Relaxed surfaces of Cs5NbBiO3 (Cmc21)

Miller indices refer to the conventional cell with roughly a = 11.4 Å, b = 17.6 Å, c = 8.0 Å. A slab's termination, or an adsorbate's site, needn't be the most stable one. Unless it was free, the lattice is the bulk crystal's, which may come from another functional.

A (111) slab (4 Bi, 20 Cs, 4 Nb and 12 O atoms), relaxed in r2SCAN+rVV10 with the first 16 atoms held:
40
Lattice="10.4832 0 0 4.4083 12.4356 0 0 0 28.0272" pbc="T T F"
O 11.778 3.787 11.872
Nb 10.285 2.737 12.105
O 8.766 3.762 12.103
Cs 7.027 0.114 12.221
Cs 11.384 6.745 12.225
O 7.522 9.409 12.373
O 10.534 9.641 12.388
Cs 7.436 6.358 12.616
Cs 5.842 11.739 13.256
O 10.359 1.855 13.71
Cs 2.975 4.261 14.317
Cs 7.864 3.104 14.94
Cs 11.864 9.706 15.033
Bi 4.63 0.706 15.301
Cs 7.916 9.255 15.348
Bi 10.261 6.038 16.048
Cs 7.431 11.608 8.146
Cs 11.663 10.874 8.617
Cs 11.907 4.575 8.919
Cs 7.719 4.043 9.239
Bi 9.058 7.896 9.247
Bi 10.299 0.841 9.934
Cs 5.276 8.854 10.419
O 9.011 11.492 10.628
Cs 3.576 1.806 11.273
Nb 9.023 9.788 11.364
Cs 0.856 1.774 16.493
O 4.788 4.304 17.063
Cs 3.764 7.135 17.217
Nb 4.654 2.535 17.557
O 9.256 9.353 18.03
Nb 10.302 7.845 18.284
O 3.057 2.256 18.435
O 12.029 8.421 18.428
Cs 11.412 11.6 18.514
O 6.092 2.115 18.584
Cs 7.48 4.898 18.8
Cs 7.493 11.565 18.787
Cs 12.042 4.674 19.491
O 9.816 6.748 19.648

A (010) slab (4 Bi, 20 Cs, 4 Nb and 12 O atoms), relaxed in r2SCAN+rVV10:
40
Lattice="8.0112 0 0 0 11.2857 0 0 0 33.0561" pbc="T T F"
Cs 2.704 0 8.339
Cs 3.249 3.554 10.028
Cs 3.249 7.732 10.028
O 1.211 1.487 10.448
O 1.211 9.798 10.448
Cs 7.174 3.673 10.56
Cs 7.174 7.613 10.56
Bi 5.611 0 11.058
Nb 0.462 0 11.224
O 4.999 5.643 11.381
O 0.872 0 13.01
Bi 1.598 5.643 13.138
Nb 4.469 5.643 13.152
Cs 3.084 1.929 13.601
Cs 3.084 9.357 13.601
O 5.096 4.17 14.038
O 5.096 7.116 14.038
Cs 7.125 2.057 14.313
Cs 7.125 9.229 14.313
Cs 6.868 5.643 16.049
Cs 2.862 5.643 17.007
Cs 3.12 2.057 18.743
Cs 3.12 9.229 18.743
O 1.09 4.17 19.018
O 1.09 7.116 19.018
Cs 7.089 1.929 19.455
Cs 7.089 9.357 19.455
Nb 0.464 5.643 19.904
Bi 5.603 5.643 19.918
O 4.878 0 20.046
O 0.994 5.643 21.675
Nb 4.467 0 21.833
Bi 1.605 0 21.998
Cs 3.168 3.673 22.496
Cs 3.168 7.613 22.496
O 5.217 1.487 22.608
O 5.217 9.798 22.608
Cs 7.255 3.554 23.028
Cs 7.255 7.732 23.028
Cs 6.71 0 24.718

A (100) slab (4 Bi, 20 Cs, 4 Nb and 12 O atoms), relaxed in r2SCAN+rVV10 with the first 28 atoms held:
40
Lattice="8.0112 0 0 0 17.6697 0 0 0 29.4553" pbc="T T F"
Cs 2.86 0.497 11.906
Bi 5.597 3.341 11.906
Nb 0.455 3.37 11.906
O 0.953 5.14 11.906
O 4.958 12.529 11.906
Bi 1.591 14.329 11.906
Nb 4.461 14.3 11.906
Cs 6.865 17.173 11.906
O 1.114 2.512 13.386
O 5.119 15.158 13.386
Cs 3.129 5.903 13.833
Cs 7.134 11.766 13.833
Cs 7.184 6.553 13.959
Cs 3.179 11.117 13.959
Cs 3.179 2.282 15.496
Cs 7.184 15.388 15.496
Cs 7.134 2.931 15.622
Cs 3.129 14.738 15.622
O 5.119 6.323 16.069
O 1.114 11.347 16.069
O 4.958 3.695 17.549
Bi 1.591 5.494 17.549
Nb 4.461 5.465 17.549
Cs 6.865 8.338 17.549
Cs 2.86 9.332 17.549
Nb 0.455 12.204 17.549
Bi 5.597 12.176 17.549
O 0.953 13.975 17.549
Cs 7.202 2.143 8.365
Cs 3.197 15.526 8.365
Cs 2.885 4.887 9.67
Cs 6.891 12.783 9.67
O 1.124 2.549 10.408
O 5.13 15.121 10.408
O 5.13 6.286 19.047
O 1.124 11.384 19.047
Cs 6.891 3.948 19.785
Cs 2.885 13.722 19.785
Cs 3.197 6.691 21.09
Cs 7.202 10.978 21.09

A (151) slab (8 Bi, 40 Cs, 8 Nb and 24 O atoms), relaxed in r2SCAN+rVV10 with the first 52 atoms held:
80
Lattice="13.8401 0 0 -4.6731 18.5682 0 0 0 33.0275" pbc="T T F"
O 2.75 10.13 12.412
Cs -0.166 10.647 12.429
O 0.467 2.571 12.655
Cs 5.857 3.989 12.945
Cs 11.391 2.868 13.078
O 5.164 11.637 13.227
Nb 4.338 10.004 13.318
Cs 8.139 11.148 13.439
O 2.881 4.078 13.471
O 10.97 10.206 13.797
Cs 8.999 5.95 14.006
Bi -0.921 6.934 14.073
Cs 5.689 14.302 14.407
Cs -2.559 13.11 14.501
Cs 2.982 0.272 14.832
Cs 3.406 6.524 15.055
O 4.05 9.518 15.068
Nb 11.258 9.006 15.161
Bi 1.362 13.705 15.288
Cs 0.663 3.618 15.513
O -1.887 15.876 15.52
Cs 9.037 16.392 15.537
O 9.67 8.317 15.764
Cs 1.219 9.734 16.053
Cs 6.754 8.614 16.186
O 0.526 17.383 16.335
Nb -0.299 15.749 16.426
Cs 3.502 16.894 16.548
O -1.757 9.824 16.579
O 6.333 15.951 16.905
Cs 4.362 11.696 17.115
Bi 8.282 12.68 17.182
Cs 5.725 1.48 17.515
Cs 11.317 0.288 17.609
Cs 12.185 6.018 17.941
Cs -1.231 12.27 18.164
O -0.587 15.264 18.177
Nb 6.621 14.752 18.27
Bi 1.398 0.882 18.396
O 11.988 3.054 18.628
Cs 9.073 3.57 18.646
Cs 9.866 9.364 18.621
O 5.033 14.063 18.872
Cs -3.418 15.48 19.162
Cs 2.117 14.36 19.294
O 0.562 4.561 19.443
Nb -0.264 2.927 19.535
Cs 3.538 4.072 19.656
O 7.446 15.57 19.687
O 6.369 3.129 20.013
Cs -0.276 17.442 20.223
Bi 3.645 18.426 20.29
Cs 6.973 1.877 7.978
Cs 0.838 2.81 8.306
Cs 7.694 7.15 8.751
Bi 10.696 2.289 9.288
Cs 4.461 4.93 9.426
O 7.358 4.314 9.498
Cs -1.167 5.523 10.328
Nb 8.942 4.18 10.447
O 9.697 5.858 10.559
O 1.674 4.564 10.687
Bi 3.706 1.366 10.818
Cs 13.643 0.028 11.152
Cs 2.109 7.458 11.287
Cs 10.244 8.573 11.373
Cs 3.048 13.012 11.685
Cs 7.962 0.628 11.974
Nb 2.022 3.327 12.028
O 8.61 3.577 12.153
Bi 6.008 7.949 12.223
Cs 7.876 18.056 21.229
O -0.583 2.385 21.265
Nb 6.642 1.923 21.351
Cs 5.353 14.945 21.675
O 5.035 1.219 21.941
Cs 2.117 1.627 22.477
Cs 10.449 2.785 22.45
O 7.579 2.558 22.775
Cs 6.667 0.185 24.313

A (110) slab (4 Bi, 20 Cs, 4 Nb and 12 O atoms), relaxed in r2SCAN+rVV10 with the first 22 atoms held:
40
Lattice="8.0112 0 0 0 10.4832 0 0 0 34.9464" pbc="T T F"
Cs 6.865 2.619 12.724
O 5.119 0.124 12.887
O 1.114 5.951 13.096
Cs 2.86 3.456 13.259
Cs 3.129 9.05 14.545
Nb 0.455 5.877 14.805
Bi 5.597 5.853 14.79
Cs 7.184 9.665 14.789
O 1.114 4.358 15.591
O 0.953 7.369 15.758
Cs 3.179 3.028 17.245
Cs 7.134 3.508 17.701
Cs 3.129 6.976 17.793
Cs 7.184 7.455 18.249
O 4.958 3.114 19.736
O 5.119 6.125 19.903
Cs 3.179 0.818 20.705
Bi 1.591 4.63 20.704
Nb 4.461 4.606 20.689
Cs 7.134 1.433 20.949
Cs 6.865 7.027 22.235
O 5.119 4.532 22.398
Cs 3.017 2.015 8.13
Cs 6.827 9.685 8.389
Cs 6.833 3.418 8.747
O 5.14 1.436 10.156
O 4.92 8.98 10.405
Cs 2.947 6.882 10.843
Nb 4.432 0.075 11.185
Bi 1.56 0.197 11.228
Cs 7.085 7.455 11.559
O 0.92 9.991 22.296
Cs 2.883 7.737 22.867
Nb 0.344 10.17 24.031
Bi 5.492 10.396 24.046
Cs 3.194 3.051 24.152
Cs 7.195 3.458 24.355
O 1.07 1.204 24.783
O 1.03 8.729 24.901
Cs 2.779 10.037 26.714

A (110) slab (6 Bi, 30 Cs, 6 Nb and 18 O atoms), relaxed in r2SCAN+rVV10 with the first 20 atoms held:
60
Lattice="8.0112 0 0 0 10.4832 0 0 0 44.4576" pbc="T T F"
Cs 7.134 3.508 17.701
Cs 3.129 6.976 17.793
Cs 7.184 7.455 18.249
O 4.958 3.114 19.736
O 5.119 6.125 19.903
Cs 3.179 0.818 20.705
Bi 1.591 4.63 20.704
Nb 4.461 4.606 20.689
Cs 7.134 1.433 20.949
Cs 6.865 7.027 22.235
O 5.119 4.532 22.398
O 1.114 10.359 22.607
Cs 2.86 7.864 22.77
Cs 3.129 2.975 24.057
Cs 7.184 3.59 24.3
Nb 0.455 10.285 24.316
Bi 5.597 10.261 24.301
O 1.114 8.766 25.102
O 0.953 1.295 25.27
Cs 3.179 7.436 26.756
Cs 2.589 1.742 8.054
Cs 6.19 3.508 8.21
Cs 6.609 9.69 8.616
O 4.914 1.33 9.886
O 5.066 9.116 11.132
Cs 3.171 6.876 11.198
Bi 1.474 0.061 11.265
Nb 4.322 0.298 11.304
Cs 7.244 7.179 11.433
Cs 6.973 2.939 12.358
O 4.851 1.01 12.907
O 1.135 5.813 13.159
Cs 2.896 3.359 13.461
Cs 7.01 9.765 14.417
Cs 3.139 9.112 14.562
Bi 5.64 5.855 14.842
Nb 0.498 5.961 14.877
O 0.957 7.568 15.636
O 1.203 4.598 15.875
Cs 3.209 3.029 17.303
Cs 7.078 8.052 27.242
Cs 3.156 0.884 27.303
Cs 7.237 1.41 27.786
O 5 7.378 29.33
O 5.178 10.354 29.263
Cs 7.111 5.453 29.957
Bi 1.62 8.918 30.143
Nb 4.491 8.919 30.178
Cs 3.064 5.154 30.43
O 0.817 3.558 31.505
Cs 6.963 0.893 31.704
O 5.085 9.008 31.916
Cs 2.987 1.456 32.322
Nb 0.374 3.941 33.248
Bi 5.554 4.296 33.381
Cs 7.352 7.752 33.411
Cs 3.319 7.49 33.71
O 1.244 5.468 33.793
O 1.036 2.548 34.213
Cs 2.79 3.906 35.971

A (131) slab (6 Bi, 30 Cs, 6 Nb and 18 O atoms), relaxed in r2SCAN+rVV10 with the first 38 atoms held:
60
Lattice="13.1938 0 0 0.0376 13.84 0 0 0 32.6251" pbc="T T F"
O 6.555 5.135 12.27
Cs 10.198 11.734 12.564
O 5.247 13.359 12.663
Cs 11.356 3.483 12.754
Cs 5.406 2.434 13.143
Cs 6.541 7.966 13.278
Bi 10.58 7.812 13.469
O 6.513 10.942 13.81
Cs 2.493 10.851 14.237
O 12.644 11.056 14.207
Cs 13.112 0.13 14.345
Cs 8.189 4.819 14.772
Bi 9.119 0.896 15.069
Nb 12.303 9.469 15.058
Cs 0.183 5.664 15.445
O 0.717 8.639 15.354
O 12.369 2.836 15.571
Cs 5.59 13.162 15.686
Cs 8.515 10.411 15.926
Nb 10.881 2.553 16.614
O 11.419 9.759 16.644
Cs 1.831 2.518 16.939
O 10.074 4.143 17.037
Cs 3.027 8.107 17.128
Cs 10.271 7.058 17.518
Cs 11.406 12.59 17.653
Bi 2.251 12.436 17.844
O 11.34 1.726 18.184
Cs 7.32 1.635 18.611
O 4.277 1.84 18.581
Cs 4.783 4.754 18.72
Cs 13.054 9.443 19.146
Nb 3.936 0.253 19.432
Bi 0.79 5.52 19.443
O 5.581 13.263 19.728
Cs 5.048 10.288 19.82
O 4.039 7.461 19.945
Cs 10.417 3.946 20.061
Cs 5.815 6.662 7.717
Cs 6.482 12.913 8.466
Bi 5.766 3.044 9.255
O 7.768 6.378 9.787
Cs 10.761 6.141 9.897
Cs 8.288 9.284 10.075
Cs 3.106 0.185 10.586
Bi 4.486 10.099 10.607
Nb 7.454 4.802 10.709
Cs 8.679 1.098 11.006
O 9.079 4.04 11.112
O 7.621 12.129 11.199
Cs 3.667 5.87 11.41
Nb 6.113 11.794 12.228
Cs 0.184 1.257 20.273
O 3.002 0.572 20.987
Nb 2.551 7.19 20.96
O 1.727 8.799 21.368
Cs 2.003 11.712 21.978
Cs 3.114 3.378 22.222
O 2.826 6.25 22.492
Cs 0.135 7.143 23.401

A (150) slab (8 Bi, 40 Cs, 8 Nb and 24 O atoms), relaxed in r2SCAN+rVV10 with the first 46 atoms held:
80
Lattice="8.0112 0 0 0 29.5652 0 0 0 32.2941" pbc="T T F"
O 5.119 24.762 12.506
O 0.953 20.436 12.621
Cs 7.134 12.552 12.775
Cs 3.129 22.503 12.774
O 4.958 14.619 12.928
O 1.114 10.293 13.043
Cs 7.184 22.817 13.356
O 1.114 7.468 13.928
Cs 3.129 18.825 13.925
Cs 6.865 26.777 13.987
Cs 3.179 5.386 14.339
Nb 0.455 9.137 14.304
Bi 5.597 9.128 14.276
Nb 4.461 15.148 14.618
Bi 1.591 15.157 14.645
Cs 7.184 18.899 14.583
Cs 2.86 27.074 14.935
Cs 7.134 5.46 14.996
O 5.119 16.817 14.994
Cs 3.179 1.468 15.565
O 5.119 13.992 15.878
O 0.953 9.666 15.994
Cs 7.134 1.782 16.148
Cs 3.129 11.733 16.146
O 4.958 3.849 16.3
O 1.114 29.088 16.416
Cs 7.184 12.047 16.729
Cs 3.129 8.055 17.298
O 1.114 26.263 17.3
Cs 6.865 16.007 17.359
Bi 5.597 27.923 17.649
Cs 3.179 24.181 17.711
Nb 0.455 27.932 17.676
Bi 1.591 4.387 18.018
Nb 4.461 4.378 17.99
Cs 7.184 8.129 17.956
Cs 2.86 16.304 18.307
O 5.119 6.047 18.366
Cs 7.134 24.255 18.369
Cs 3.179 20.263 18.938
O 5.119 3.222 19.251
O 0.953 28.461 19.366
Cs 3.129 0.963 19.519
Cs 7.134 20.577 19.52
O 4.958 22.644 19.673
O 1.114 18.318 19.788
Cs 2.862 19.191 8.269
Cs 3.04 23.329 8.669
Cs 6.891 27.726 9.349
Cs 7.088 23.323 9.357
O 5.01 25.356 9.593
O 1.199 21.152 9.73
O 1.213 18.292 10.579
Nb 0.491 19.946 10.921
Bi 5.628 19.902 10.902
Cs 3.089 0.071 10.992
Cs 3.229 16.22 10.975
Nb 4.395 25.866 11.243
Bi 1.544 25.79 11.334
Cs 7.168 16.275 11.504
Cs 2.684 8.247 11.555
O 5.001 27.562 11.59
Cs 3.197 12.203 12.228
Cs 7.202 1.312 20.066
Cs 6.69 5.268 20.739
O 0.996 15.519 20.705
Cs 3.162 26.805 20.791
Bi 5.549 17.29 20.96
Nb 0.389 17.214 21.051
Cs 7.094 13.444 21.303
Cs 7.235 26.86 21.32
Nb 4.496 23.134 21.373
Bi 1.622 23.178 21.392
O 5.219 24.789 21.715
O 5.205 21.928 22.564
O 1.004 17.725 22.701
Cs 2.885 15.354 22.945
Cs 3.082 19.757 22.937
Cs 7.045 19.751 23.626
Cs 6.867 23.889 24.025

A (061) slab (8 Bi, 40 Cs, 8 Nb and 24 O atoms), relaxed in r2SCAN+rVV10 with the first 52 atoms held:
80
Lattice="11.2857 0 0 -5.6429 25.6061 0 0 0 31.6288" pbc="T T F"
O 1.48 1.201 12.653
O 9.806 1.201 12.653
Bi 5.643 10.197 12.782
O 5.643 5.217 12.869
O 0 9.476 12.894
Cs -1.927 11.781 12.929
Cs 1.927 11.781 12.929
O 4.163 13.795 13.222
O 7.123 13.795 13.222
Bi 0 5.694 13.422
Cs 3.59 3.059 13.581
Cs 7.696 3.059 13.581
Cs -2.053 15.812 13.718
Cs 2.053 15.812 13.718
Nb 5.643 12.881 13.8
Cs 3.716 6.996 14.336
Cs 7.57 6.996 14.336
Nb 0 8.398 14.385
Cs 5.643 23.648 14.697
Cs 0 2.144 15.146
O -1.48 8.72 15.417
O 1.48 8.72 15.417
Bi 5.643 17.716 15.547
O 5.643 12.736 15.633
O 0 16.995 15.658
Cs -1.927 19.301 15.693
Cs 1.927 19.301 15.693
O -4.163 21.314 15.986
O 4.163 21.314 15.986
Bi 0 13.214 16.186
Cs 3.59 10.579 16.345
Cs 7.696 10.579 16.345
Cs -2.053 23.331 16.482
Cs 2.053 23.331 16.482
Nb 5.643 20.4 16.564
Cs 3.716 14.515 17.1
Cs 7.57 14.515 17.1
Nb 0 15.917 17.149
Cs 0 5.561 17.461
Cs 0 9.663 17.911
O -1.48 16.239 18.181
O 1.48 16.239 18.181
Bi 5.643 25.236 18.311
O 5.643 20.256 18.397
O 0 24.514 18.423
Cs 3.716 1.214 18.457
Cs 7.57 1.214 18.457
O 1.48 3.227 18.75
O 9.806 3.227 18.75
Bi 0 20.733 18.95
Cs -3.59 18.098 19.109
Cs 3.59 18.098 19.109
Cs 2.216 0.856 8.353
Cs 9.07 0.856 8.353
Cs 5.643 8.433 9.145
O 0 2.138 10.084
Cs 1.958 4.352 10.097
Cs 9.328 4.352 10.097
Bi 5.643 2.564 10.16
O 4.164 6.267 10.515
O 7.122 6.267 10.515
Bi 5.643 24.017 10.502
Nb 5.643 5.312 11.043
Cs 2.095 8.311 10.984
Cs 9.191 8.311 10.984
Nb 0 1.004 11.572
Cs 5.643 16.023 11.911
Cs -2.145 24.82 11.945
Cs 2.145 24.82 11.945
Nb 0 2.33 19.345
Cs -3.716 22.065 19.869
Cs 3.716 22.065 19.869
Nb 0 23.445 19.905
Cs 0 16.981 20.635
O -1.496 23.755 20.919
O 1.496 23.755 20.919
O 0 2.015 21.151
Cs 2.093 0.182 21.957
Cs 9.193 0.182 21.957
Cs 0 22.137 23.127

A (041) slab (6 Bi, 30 Cs, 6 Nb and 18 O atoms), relaxed in r2SCAN+rVV10 with the first 31 atoms held:
60
Lattice="11.2857 0 0 -5.6429 18.2968 0 0 0 31.2003" pbc="T T F"
O 1.48 2.947 12.666
O 9.806 2.947 12.666
O 5.643 6.884 13.487
Cs 3.59 4.644 13.865
Cs 7.696 4.644 13.865
Bi 0 7.273 14.105
O 0 11.09 14.155
Bi 5.643 11.82 14.153
Cs 5.643 17.812 14.21
Cs -1.927 13.364 14.537
Cs 1.927 13.364 14.537
O -4.163 15.31 15.131
O 4.163 15.31 15.131
Cs 3.716 8.421 15.206
Cs 7.57 8.421 15.206
Cs 0 3.502 15.274
Nb 0 9.799 15.465
Nb 5.643 14.319 15.564
Cs -2.053 17.229 15.927
Cs 2.053 17.229 15.927
O -1.48 9.962 16.534
O 1.48 9.962 16.534
O 5.643 13.9 17.355
Cs -3.59 11.659 17.733
Cs 3.59 11.659 17.733
Bi 0 0.539 18.022
Bi 0 14.288 17.973
O 0 18.105 18.023
Cs 0 6.53 18.078
Cs 3.716 2.083 18.406
Cs 7.57 2.083 18.406
Cs 2.216 3.274 8.364
Cs 9.07 3.274 8.364
Bi 0 0.523 10.109
O 0 4.271 10.274
Cs 5.643 10.67 10.329
Bi 5.643 4.683 10.405
Cs -1.958 6.462 10.619
Cs 1.958 6.462 10.619
O 4.163 8.29 11.325
O 7.123 8.29 11.325
Nb 0 2.92 11.569
Cs 3.497 1.095 11.659
Cs 7.789 1.095 11.659
Nb 5.643 7.266 11.698
Cs -2.1 10.235 12.101
Cs 2.1 10.235 12.101
O 1.47 3.986 18.805
O 9.816 3.986 18.805
Cs 0 10.658 19.088
Cs -3.716 15.473 19.095
Cs 3.716 15.473 19.095
Nb 0 3.044 19.345
Nb 0 16.827 19.328
O -1.494 16.99 20.377
O 1.494 16.99 20.377
O 0 2.549 21.113
Cs 2.076 0.595 21.698
Cs 9.21 0.595 21.698
Cs 0 15.227 22.426

A (130) slab (6 Bi, 30 Cs, 6 Nb and 18 O atoms), relaxed in r2SCAN+rVV10 with the first 34 atoms held:
60
Lattice="8.0112 0 0 0 19.0953 0 0 0 33.8514" pbc="T T F"
Cs 3.179 3.791 12.777
O 5.119 12.533 12.773
Cs 7.134 3.979 13.412
Cs 3.129 10.357 13.435
O 0.953 8.296 13.65
Cs 6.865 14.778 13.875
Cs 7.184 10.769 13.953
Cs 3.179 0.151 14.677
Cs 2.86 15.238 14.755
O 4.958 2.624 14.98
Cs 7.134 0.563 15.194
Cs 3.129 6.941 15.218
Cs 7.184 7.13 15.853
O 1.114 17.482 15.857
Nb 4.461 3.444 16.549
Bi 1.591 3.457 16.575
O 5.119 5.152 16.625
O 1.114 14.858 17.227
Nb 0.455 16.567 17.302
Bi 5.597 16.553 17.277
O 5.119 2.528 17.994
Cs 3.179 12.881 17.999
Cs 7.134 13.069 18.633
Cs 3.129 0.352 18.657
O 0.953 17.386 18.872
Cs 6.865 4.773 19.096
Cs 7.184 0.764 19.175
Cs 3.179 9.241 19.898
Cs 2.86 5.232 19.977
O 4.958 11.715 20.201
Cs 7.134 9.653 20.416
Cs 3.129 16.031 20.44
O 1.114 7.477 21.079
Cs 7.184 16.22 21.074
Cs 6.896 14.87 9.131
Cs 3.061 10.388 9.283
Cs 2.852 6.235 9.621
O 5.017 12.578 9.801
Cs 7.1 10.538 9.927
Cs 3.089 17.054 10.427
O 1.193 8.444 10.675
Nb 4.398 13.386 11.327
Bi 1.547 13.325 11.433
O 5.005 15.115 11.358
O 1.198 5.8 12.057
Nb 0.483 7.491 12.076
Bi 5.619 7.46 12.069
Nb 4.488 12.519 21.776
Bi 1.613 12.55 21.783
O 5.204 14.21 21.794
Bi 5.552 6.685 22.418
O 1 4.895 22.494
Nb 0.393 6.625 22.525
O 5.199 11.566 23.177
Cs 7.095 2.956 23.425
Cs 3.095 9.472 23.925
O 1.011 7.432 24.05
Cs 6.858 13.775 24.231
Cs 7.067 9.622 24.568
Cs 2.891 5.141 24.721

A (021) slab (4 Bi, 20 Cs, 4 Nb and 12 O atoms), relaxed in r2SCAN+rVV10 with the first 17 atoms held:
40
Lattice="11.2857 0 0 -5.6429 11.9262 0 0 0 29.114" pbc="T T F"
O -1.48 6.463 12.342
O 1.48 6.463 12.342
O 1.48 0.051 12.75
O 9.806 0.051 12.75
Cs 0 2.716 12.689
Nb 5.643 10.899 12.838
Cs -3.59 7.68 14.027
Cs 3.59 7.68 14.027
Cs 3.59 1.608 14.125
Cs 7.696 1.608 14.125
O 5.643 9.922 14.396
Cs 0 6.143 14.989
Bi 0 10.088 15.107
O 5.643 1.757 16.392
Cs -3.716 10.818 16.52
Cs 3.716 10.818 16.52
Bi 0 2.448 16.627
Cs -2.236 8.192 8.412
Cs 2.236 8.192 8.412
Bi 0 5.026 9.132
O 0 8.509 10.518
Cs 3.505 5.068 10.79
Cs 7.781 5.068 10.79
Bi 5.643 8.824 10.8
Nb 0 6.809 11.3
Cs -1.966 10.509 11.528
Cs 1.966 10.509 11.528
Nb 5.643 0.132 17.232
Cs 3.693 4.09 17.399
Cs 7.592 4.09 17.399
O -1.466 11.889 18.327
O 1.466 11.889 18.327
O -1.462 5.525 18.382
O 1.462 5.525 18.382
Nb 0 4.45 18.614
Cs 0 8.051 18.646
Cs 2.03 1.456 20.036
Cs 9.255 1.456 20.036
O 0 3.482 20.165
Cs 0 11.562 20.846
